Relaxed point defects in Cu2HgGeS4 (Pmn21)

Each is one defect in a periodic cell, named by the atoms that it adds and removes. Nearby atoms may have rearranged, and its site needn't be the most stable one. Unless it was free, the lattice is the bulk crystal's, which may come from another functional.

One interstitial F atom (Cu16FGe8Hg8S32, charge -1), loosely relaxed in r2SCAN:
65
Lattice="7.7042 6.544 -6.3155 7.7042 -6.544 -6.3155 -7.7042 6.544 -6.3155" pbc="T T T"
Cu 5.767 5.405 -15.796
S 3.851 4.274 -15.213
S 7.702 4.637 -14.864
S 5.544 7.523 -14.899
Cu 5.899 1.083 -12.687
Cu 9.647 1.11 -12.652
Cu 13.48 1.139 -12.673
Cu 1.958 1.166 -12.665
Cu 1.899 7.709 -12.695
Hg 3.753 4.2 -12.626
Ge 0.023 4.431 -12.605
Ge 7.707 4.433 -12.617
Cu 5.786 7.671 -12.625
Ge 0.012 11.014 -12.626
S -0.026 2.237 -12.113
S 7.752 2.257 -12.056
S -0.018 8.826 -12.089
S 3.978 1.808 -11.791
S 5.925 5.514 -11.791
S 1.767 5.615 -11.796
S 11.559 1.909 -11.717
S 3.839 8.455 -11.723
F 2.046 3.145 -10.359
Ge 3.566 2.262 -9.588
Cu 1.943 -1.149 -9.492
Cu 9.634 -1.125 -9.483
Cu 5.76 -1.033 -9.487
Hg -0.083 2.141 -9.473
Ge 11.51 2.102 -9.472
Hg 7.485 2.238 -9.49
Cu -1.886 5.401 -9.5
Cu 2.006 5.442 -9.468
Cu 5.878 5.451 -9.516
Ge -3.84 8.641 -9.463
Ge 3.85 8.647 -9.475
Hg 0.014 8.815 -9.541
S 3.873 -2.259 -8.925
S -3.814 4.281 -8.908
S 3.99 4.378 -8.827
S 9.722 1.043 -8.655
S 5.45 1.074 -8.651
S 0.035 4.616 -8.557
S 7.775 4.644 -8.554
S -2.058 7.542 -8.636
S 2.077 7.571 -8.614
S 5.631 7.574 -8.634
S 7.686 -1.859 -8.542
S 2.049 0.934 -8.54
Hg 3.88 -2.247 -6.37
Cu 5.782 1.132 -6.405
Cu 1.915 1.11 -6.285
Hg 3.892 4.239 -6.331
Hg -3.838 4.306 -6.347
Ge 0.023 4.432 -6.328
S 0.001 2.255 -5.736
S 5.953 -0.996 -5.463
S -5.918 5.547 -5.451
S -1.736 5.513 -5.452
S 1.791 5.516 -5.452
S 1.781 -1.035 -5.438
S 3.863 1.873 -5.386
S 5.955 5.559 -5.439
Cu 1.994 -1.117 -3.163
Hg 0.008 2.326 -3.184
S 2.082 1.024 -2.31

One interstitial F atom (Cu16FGe8Hg8S32, charge +1), loosely relaxed in r2SCAN:
65
Lattice="7.7042 6.544 -6.3155 7.7042 -6.544 -6.3155 -7.7042 6.544 -6.3155" pbc="T T T"
Ge 3.888 8.648 -15.795
Cu 5.728 5.366 -15.719
S 3.781 4.296 -15.203
S 5.604 7.532 -14.89
S 7.683 4.671 -14.79
Cu 2.324 1.418 -12.807
Cu 5.951 1.144 -12.653
Hg 3.841 4.293 -12.688
Cu 1.959 7.614 -12.671
Cu 13.532 0.743 -12.577
Cu 9.781 1.167 -12.639
Ge 7.68 4.453 -12.556
Cu 5.789 7.679 -12.616
S 7.825 2.269 -12.047
S 0.059 8.738 -12.013
S 0.422 0.882 -11.826
S 4.073 1.947 -11.666
S 11.737 1.895 -11.723
S 1.725 5.518 -11.749
S 5.901 5.541 -11.718
S 3.835 8.424 -11.669
S 1.436 -0.947 -11.586
Cu 5.748 -1.054 -9.507
Cu 9.63 -1.054 -9.527
Hg 0.067 2.085 -9.511
Hg 7.742 2.33 -9.51
Cu 1.847 5.437 -9.468
Cu -1.899 5.479 -9.467
Ge -3.819 8.674 -9.486
Hg 0.032 8.862 -9.46
Cu 1.96 -1.13 -9.389
Ge 3.892 2.11 -9.429
Cu 5.739 5.444 -9.447
Ge 3.87 8.646 -9.409
S 3.869 -2.248 -8.899
S -3.844 4.302 -8.911
S 3.805 4.303 -8.948
S 7.69 -1.803 -8.605
S 9.809 1.044 -8.624
S 5.686 1.072 -8.597
S -0.032 4.508 -8.605
S -2.05 7.601 -8.595
S 2.093 7.55 -8.59
S 2.19 0.971 -8.514
S 7.659 4.673 -8.482
S 5.639 7.56 -8.527
Hg -3.513 4.09 -6.45
Hg 3.583 4.181 -6.463
Ge 7.564 -1.729 -6.393
Hg 3.805 -2.26 -6.332
Cu 1.858 1.089 -6.252
Cu 5.79 1.262 -6.336
Ge 7.504 4.324 -6.263
Ge -0.003 4.428 -6.325
F 7.204 -3.411 -5.942
S -0.013 2.279 -5.668
S -1.753 5.571 -5.463
S 1.723 5.58 -5.471
S 1.744 -1.02 -5.369
S 5.81 -0.828 -5.43
S 3.815 1.893 -5.392
S 5.686 5.212 -5.365
Cu 1.916 -1.132 -3.076
Hg -0.024 2.287 -3.074
S 2.116 1.047 -2.325

One interstitial F atom (Cu16FGe8Hg8S32, atomic moments summing to 0.8 μB), loosely relaxed in r2SCAN:
65
Lattice="7.7042 6.544 -6.3155 7.7042 -6.544 -6.3155 -7.7042 6.544 -6.3155" pbc="T T T"
Cu 5.768 5.426 -15.758
Ge 3.922 8.629 -15.744
S 3.838 4.319 -15.19
S 5.647 7.56 -14.882
S 7.74 4.682 -14.832
Hg 3.904 4.242 -12.663
Cu 2.002 0.876 -12.566
Cu 5.792 1.147 -12.618
Cu 9.689 1.176 -12.621
Ge 7.716 4.426 -12.595
Cu 1.934 7.576 -12.604
Cu 5.836 7.657 -12.628
Ge 0.046 10.886 -12.59
Cu 13.573 0.9 -12.52
S 7.73 2.239 -12.048
S 0.018 8.716 -12.042
S 1.708 5.417 -11.775
S 3.842 1.874 -11.686
S 11.65 1.883 -11.684
S 5.949 5.509 -11.732
S 3.879 8.299 -11.638
S 0.124 1.016 -11.406
Hg 0.05 2.633 -9.695
Cu 9.735 -1.013 -9.558
Cu 5.75 -1.041 -9.538
Hg 7.742 2.281 -9.499
Cu 5.787 5.404 -9.454
Cu -1.942 5.513 -9.46
Cu 1.902 5.47 -9.48
Hg 0.018 8.875 -9.494
Cu 2.029 -1.148 -9.435
Ge 3.824 2.08 -9.429
Ge 3.9 8.627 -9.408
Ge -3.881 8.678 -9.42
S 3.819 4.295 -8.964
S 3.936 -2.274 -8.857
S -3.812 4.289 -8.926
S 7.754 -1.689 -8.713
S 5.648 1.081 -8.605
S 9.813 1.067 -8.587
S -2.084 7.623 -8.58
S 2.096 7.583 -8.583
S 2.125 0.99 -8.548
S 7.726 4.646 -8.506
S -0.02 4.728 -8.489
S 5.653 7.508 -8.519
F 6.922 -3.36 -6.465
Ge 7.537 -1.695 -6.506
Hg -3.711 4.06 -6.411
Hg 3.779 4.189 -6.445
Hg 3.861 -2.263 -6.301
Cu 1.847 1.104 -6.304
Cu 5.713 1.304 -6.338
Ge 0.007 4.437 -6.231
S -0.007 2.274 -5.634
S -1.795 5.538 -5.487
S 1.806 5.561 -5.491
S 1.762 -1.027 -5.403
S 5.832 -0.799 -5.428
S -5.775 5.218 -5.411
S 5.872 5.256 -5.409
S 3.754 1.891 -5.332
Cu 1.952 -1.114 -3.123
Hg -0.024 2.351 -3.001
S 2.074 1.016 -2.212
